Relaxed crystal structures

Ga4Zr2SnO12 (C2/m), relaxed in r2SCAN:
{"group": "C2/m", "cell": {"a": 14.337, "b": 3.153, "c": 10.787, "beta": 109.6}, "sites": [["Sn", "2a", 0, 0, 0], ["Zr", "4i", 0.4292, 0, 0.2774], ["Ga", "4i", 0.152, 0, 0.4788], ["Ga", "4i", 0.7025, 0, 0.2181], ["O", "4i", 0.709, 0, 0.3934], ["O", "4i", 0.1418, 0, 0.1413], ["O", "4i", 0.4613, 0, 0.0952], ["O", "4i", 0.0264, 0, 0.3391], ["O", "4i", 0.6182, 0, 0.5634], ["O", "4i", 0.1728, 0, 0.7953]]}

Ga4Zr3Sn4O20 (C2/m), relaxed in r2SCAN:
{"group": "C2/m", "cell": {"a": 23.881, "b": 3.176, "c": 10.722, "beta": 112.29}, "sites": [["Zr", "2a", 0, 0, 0], ["Zr", "4i", 0.0943, 0, 0.4746], ["Sn", "4i", 0.5544, 0, 0.7487], ["Sn", "4i", 0.6466, 0, 0.2199], ["Ga", "4i", 0.1898, 0, 0.9744], ["Ga", "4i", 0.7189, 0, 0.7141], ["O", "4i", 0.723, 0, 0.891], ["O", "4i", 0.1834, 0, 0.6338], ["O", "4i", 0.6211, 0, 0.3846], ["O", "4i", 0.5766, 0, 0.5795], ["O", "4i", 0.1116, 0, 0.8273], ["O", "4i", 0.0883, 0, 0.146], ["O", "4i", 0.672, 0, 0.0603], ["O", "4i", 0.206, 0, 0.3003], ["O", "4i", 0.0047, 0, 0.3372], ["O", "4i", 0.5232, 0, 0.9034]]}

ZrSn3O8 (P2), relaxed in r2SCAN:
{"group": "P2", "cell": {"a": 4.826, "b": 5.725, "c": 5.23, "beta": 91.1}, "sites": [["Zr", "1c", 0.5, 0.675, 0], ["Sn", "1d", 0.5, 0.3207, 0.5], ["Sn", "1a", 0, 0.1638, 0], ["Sn", "1b", 0, 0.8244, 0.5], ["O", "2e", 0.2358, 0.0943, 0.6769], ["O", "2e", 0.2188, 0.8848, 0.1748], ["O", "2e", 0.2728, 0.3832, 0.1708], ["O", "2e", 0.2713, 0.5954, 0.6681]]}

Zr3Sn8O22 (P21), relaxed in r2SCAN:
{"group": "P2_1", "cell": {"a": 5.724, "b": 4.835, "c": 28.819, "beta": 93.39}, "sites": [["Zr", "2a", 0.936, -0.0014, 0.0915], ["Zr", "2a", 0.4908, 0.5004, 0.273], ["Zr", "2a", 0.0465, 0, 0.4543], ["Sn", "2a", 0.253, -0.0107, 0.0009], ["Sn", "2a", 0.4518, 0.5026, 0.0919], ["Sn", "2a", 0.3194, 0.0111, 0.1814], ["Sn", "2a", 0.8207, 0.5098, 0.1831], ["Sn", "2a", 0.0071, -0.0003, 0.2731], ["Sn", "2a", 0.3754, -0.01, 0.3645], ["Sn", "2a", 0.874, 0.4897, 0.363], ["Sn", "2a", 0.5601, 0.4988, 0.4549], ["O", "2a", 0.4906, 0.2692, 0.0318], ["O", "2a", 0.9886, 0.2122, 0.03], ["O", "2a", 0.7211, 0.713, 0.0594], ["O", "2a", 0.2238, 0.7741, 0.0614], ["O", "2a", 0.7401, 0.2866, 0.1233], ["O", "2a", 0.2378, 0.2345, 0.1223], ["O", "2a", 0.5404, 0.7441, 0.1504], ["O", "2a", 0.0376, 0.7772, 0.1517], ["O", "2a", 0.5553, 0.2784, 0.2128], ["O", "2a", 0.0585, 0.2423, 0.2144], ["O", "2a", 0.7759, 0.7316, 0.2423], ["O", "2a", 0.2767, 0.7868, 0.241], ["O", "2a", 0.7939, 0.2678, 0.3038], ["O", "2a", 0.2956, 0.2137, 0.305], ["O", "2a", 0.5921, 0.7225, 0.3331], ["O", "2a", 0.0942, 0.7574, 0.3317], ["O", "2a", 0.612, 0.2582, 0.3958], ["O", "2a", 0.1107, 0.2228, 0.3945], ["O", "2a", 0.8328, 0.7105, 0.4228], ["O", "2a", 0.3321, 0.7703, 0.4239], ["O", "2a", 0.8445, 0.2784, 0.4865], ["O", "2a", 0.3449, 0.2388, 0.4871]]}

Zr5Sn13O36 (P-1), relaxed in r2SCAN:
{"group": "P-1", "cell": {"a": 4.818, "b": 5.738, "c": 23.693, "alpha": 85.88, "beta": 88.97, "gamma": 90.06}, "sites": [["Zr", "1a", 0, 0, 0], ["Zr", "2i", -0.0036, 0.9025, 0.2227], ["Zr", "2i", -0.001, 0.8359, 0.445], ["Sn", "1e", 0.5, 0.5, 0], ["Sn", "2i", -0.0069, 0.2895, 0.1129], ["Sn", "2i", -0.0049, 0.2213, 0.3336], ["Sn", "2i", 0.4956, 0.7851, 0.112], ["Sn", "2i", 0.4945, 0.4143, 0.223], ["Sn", "2i", 0.4961, 0.7194, 0.3336], ["Sn", "2i", 0.4951, 0.3489, 0.4437], ["O", "2i", 0.2916, 0.7646, 0.0371], ["O", "2i", 0.2119, 0.2688, 0.0376], ["O", "2i", 0.721, 0.5192, 0.0746], ["O", "2i", 0.7747, 0.0186, 0.076], ["O", "2i", 0.255, 0.5078, 0.1516], ["O", "2i", 0.2267, 1.0064, 0.1491], ["O", "2i", 0.7132, 0.704, 0.1845], ["O", "2i", 0.7669, 0.205, 0.1856], ["O", "2i", 0.2758, 0.6808, 0.2617], ["O", "2i", 0.2224, 0.1829, 0.2606], ["O", "2i", 0.7299, 0.4598, 0.2948], ["O", "2i", 0.7673, 0.9585, 0.2962], ["O", "2i", 0.2586, 0.4378, 0.3728], ["O", "2i", 0.224, 0.9361, 0.3705], ["O", "2i", 0.7131, 0.6398, 0.4059], ["O", "2i", 0.7712, 0.1401, 0.407], ["O", "2i", 0.2709, 0.6077, 0.4849], ["O", "2i", 0.2309, 0.11, 0.4821]]}

Zr3Sn8O22 (C2/m), relaxed in r2SCAN:
{"group": "C2/m", "cell": {"a": 5.275, "b": 32.36, "c": 4.703, "beta": 90.47}, "sites": [["Zr", "2a", 0, 0, 0], ["Zr", "4g", 0, 0.1896, 0], ["Sn", "4h", 0, 0.5457, 0.5], ["Sn", "4h", 0, 0.0968, 0.5], ["Sn", "4g", 0, 0.6312, 0], ["Sn", "4h", 0, 0.7208, 0.5], ["O", "4i", 0.3353, 0, 0.2576], ["O", "8j", 0.8324, 0.0476, 0.2643], ["O", "8j", 0.327, 0.0911, 0.2669], ["O", "8j", 0.8302, 0.139, 0.2316], ["O", "8j", 0.3342, 0.1799, 0.2297], ["O", "8j", 0.827, 0.2304, 0.2725]]}

Zr3Sn8O22 (P-1), relaxed in r2SCAN:
{"group": "P-1", "cell": {"a": 4.828, "b": 5.729, "c": 28.874, "alpha": 86.45, "beta": 88.88, "gamma": 90}, "sites": [["Zr", "2i", -0.0041, 0.3093, 0.0919], ["Zr", "2i", -0.0029, 0.252, 0.2729], ["Zr", "2i", -0.0013, 0.1953, 0.455], ["Sn", "1a", 0, 0, 0], ["Sn", "1e", 0.5, 0.5, 0], ["Sn", "2i", -0.0019, 0.9263, 0.1822], ["Sn", "2i", -0.0035, 0.8706, 0.3637], ["Sn", "2i", 0.4997, 0.7987, 0.0914], ["Sn", "2i", 0.4968, 0.4308, 0.1822], ["Sn", "2i", 0.4975, 0.7411, 0.273], ["Sn", "2i", 0.4966, 0.3726, 0.3636], ["Sn", "2i", 0.4954, 0.6828, 0.4539], ["O", "2i", 0.2743, 0.7595, 0.0314], ["O", "2i", 0.2174, 0.2607, 0.0302], ["O", "2i", 0.7137, 0.5258, 0.0602], ["O", "2i", 0.7749, 0.0266, 0.0607], ["O", "2i", 0.278, 0.5109, 0.1231], ["O", "2i", 0.2265, 0.0087, 0.1224], ["O", "2i", 0.7343, 0.7097, 0.1501], ["O", "2i", 0.7677, 0.2102, 0.152], ["O", "2i", 0.2622, 0.6904, 0.2143], ["O", "2i", 0.2258, 0.1921, 0.2126], ["O", "2i", 0.716, 0.472, 0.2412], ["O", "2i", 0.7706, 0.9697, 0.242], ["O", "2i", 0.278, 0.4523, 0.3046], ["O", "2i", 0.2241, 0.9507, 0.3039], ["O", "2i", 0.7321, 0.6534, 0.3318], ["O", "2i", 0.7675, 0.1535, 0.333], ["O", "2i", 0.2597, 0.6327, 0.3957], ["O", "2i", 0.2242, 0.1359, 0.3939], ["O", "2i", 0.7132, 0.4125, 0.4229], ["O", "2i", 0.7721, 0.9116, 0.4238], ["O", "2i", 0.2709, 0.4012, 0.4877], ["O", "2i", 0.2309, 0.9004, 0.4854]]}
